Relaxed crystal structures

SnSb (Fm-3m), relaxed in r2SCAN:
{"group": "Fm-3m", "cell": {"a": 6.136}, "sites": [["Sn", "4a", 0, 0, 0], ["Sb", "4b", 0.5, 0.5, 0.5]]}

La2Sb3Te (P4mm), relaxed in r2SCAN:
{"group": "P4mm", "cell": {"a": 4.444, "c": 9.561}, "sites": [["Sb", "2c", 0.5, 0, 0], ["La", "1a", 0, 0, 0.2776], ["Te", "1b", 0.5, 0.5, 0.3712], ["La", "1b", 0.5, 0.5, 0.7208], ["Sb", "1a", 0, 0, 0.639]]}

Zr2Ge2SbTe (P4mm), relaxed in r2SCAN:
{"group": "P4mm", "cell": {"a": 3.86, "c": 8.649}, "sites": [["Ge", "2c", 0.5, 0, 0], ["Zr", "1a", 0, 0, 0.2491], ["Te", "1b", 0.5, 0.5, 0.3845], ["Zr", "1b", 0.5, 0.5, 0.7486], ["Sb", "1a", 0, 0, 0.623]]}

Zr2Si2SbTe (P4mm), relaxed in r2SCAN:
{"group": "P4mm", "cell": {"a": 3.78, "c": 8.687}, "sites": [["Si", "2c", 0.5, 0, 0], ["Zr", "1a", 0, 0, 0.2428], ["Te", "1b", 0.5, 0.5, 0.3833], ["Zr", "1b", 0.5, 0.5, 0.756], ["Sb", "1a", 0, 0, 0.6257]]}

La2SnSbTe2 (P-4m2), relaxed in r2SCAN:
{"group": "P-4m2", "cell": {"a": 4.418, "c": 9.73}, "sites": [["Sn", "1a", 0, 0, 0], ["Sb", "1b", 0.5, 0.5, 0], ["La", "2g", 0, 0.5, 0.2808], ["Te", "2g", 0, 0.5, 0.6294]]}

PbLa2SbTe2 (P-4m2), relaxed in r2SCAN:
{"group": "P-4m2", "cell": {"a": 4.485, "c": 9.605}, "sites": [["Pb", "1a", 0, 0, 0], ["Sb", "1b", 0.5, 0.5, 0], ["La", "2g", 0, 0.5, 0.2839], ["Te", "2g", 0, 0.5, 0.6331]]}

Hf2Ge2SbTe (P4mm), relaxed in r2SCAN:
{"group": "P4mm", "cell": {"a": 3.841, "c": 8.543}, "sites": [["Ge", "2c", 0.5, 0, 0], ["Hf", "1a", 0, 0, 0.2483], ["Te", "1b", 0.5, 0.5, 0.3835], ["Hf", "1b", 0.5, 0.5, 0.749], ["Sb", "1a", 0, 0, 0.6224]]}

ZrNbGe2Sb2 (P4mm), relaxed in r2SCAN:
{"group": "P4mm", "cell": {"a": 3.773, "c": 8.485}, "sites": [["Ge", "2c", 0.5, 0, 0], ["Nb", "1a", 0, 0, 0.2397], ["Sb", "1b", 0.5, 0.5, 0.3757], ["Zr", "1b", 0.5, 0.5, 0.7452], ["Sb", "1a", 0, 0, 0.5983]]}

Zr2GeSb3 (P-4m2), relaxed in r2SCAN:
{"group": "P-4m2", "cell": {"a": 3.955, "c": 8.71}, "sites": [["Ge", "1a", 0, 0, 0], ["Sb", "1b", 0.5, 0.5, 0], ["Zr", "2g", 0, 0.5, 0.2568], ["Sb", "2g", 0, 0.5, 0.6139]]}

Zr2SnSb3 (P-4m2), relaxed in PBEsol:
{"group": "P-4m2", "cell": {"a": 4.031, "c": 8.656}, "sites": [["Sn", "1a", 0, 0, 0], ["Sb", "1b", 0.5, 0.5, 0], ["Zr", "2g", 0, 0.5, 0.2636], ["Sb", "2g", 0, 0.5, 0.6136]]}

Zr2Ge2SbTe (P4/nmm), relaxed in r2SCAN:
{"group": "P4/nmm", "origin": 1, "cell": {"a": 3.795, "c": 18.584}, "sites": [["Sb", "2c", 0, 0.5, 0.0513], ["Zr", "2c", 0, 0.5, 0.8818], ["Ge", "4f", 0, 0, 0.2339], ["Zr", "2c", 0, 0.5, 0.351], ["Te", "2c", 0, 0.5, 0.5808]]}

Zr2Ge2SbTe (P21/m), relaxed in r2SCAN:
{"group": "P2_1/m", "cell": {"a": 7.732, "b": 3.854, "c": 8.655, "beta": 90.25}, "sites": [["Ge", "2e", 0.3752, 0.25, -0.0027], ["Ge", "2e", 0.8751, 0.25, 0.0021], ["Zr", "2e", 0.1254, 0.25, 0.2468], ["Zr", "2e", 0.6263, 0.25, 0.2518], ["Sb", "2e", 0.1178, 0.25, 0.6195], ["Te", "2e", 0.628, 0.25, 0.6196]]}
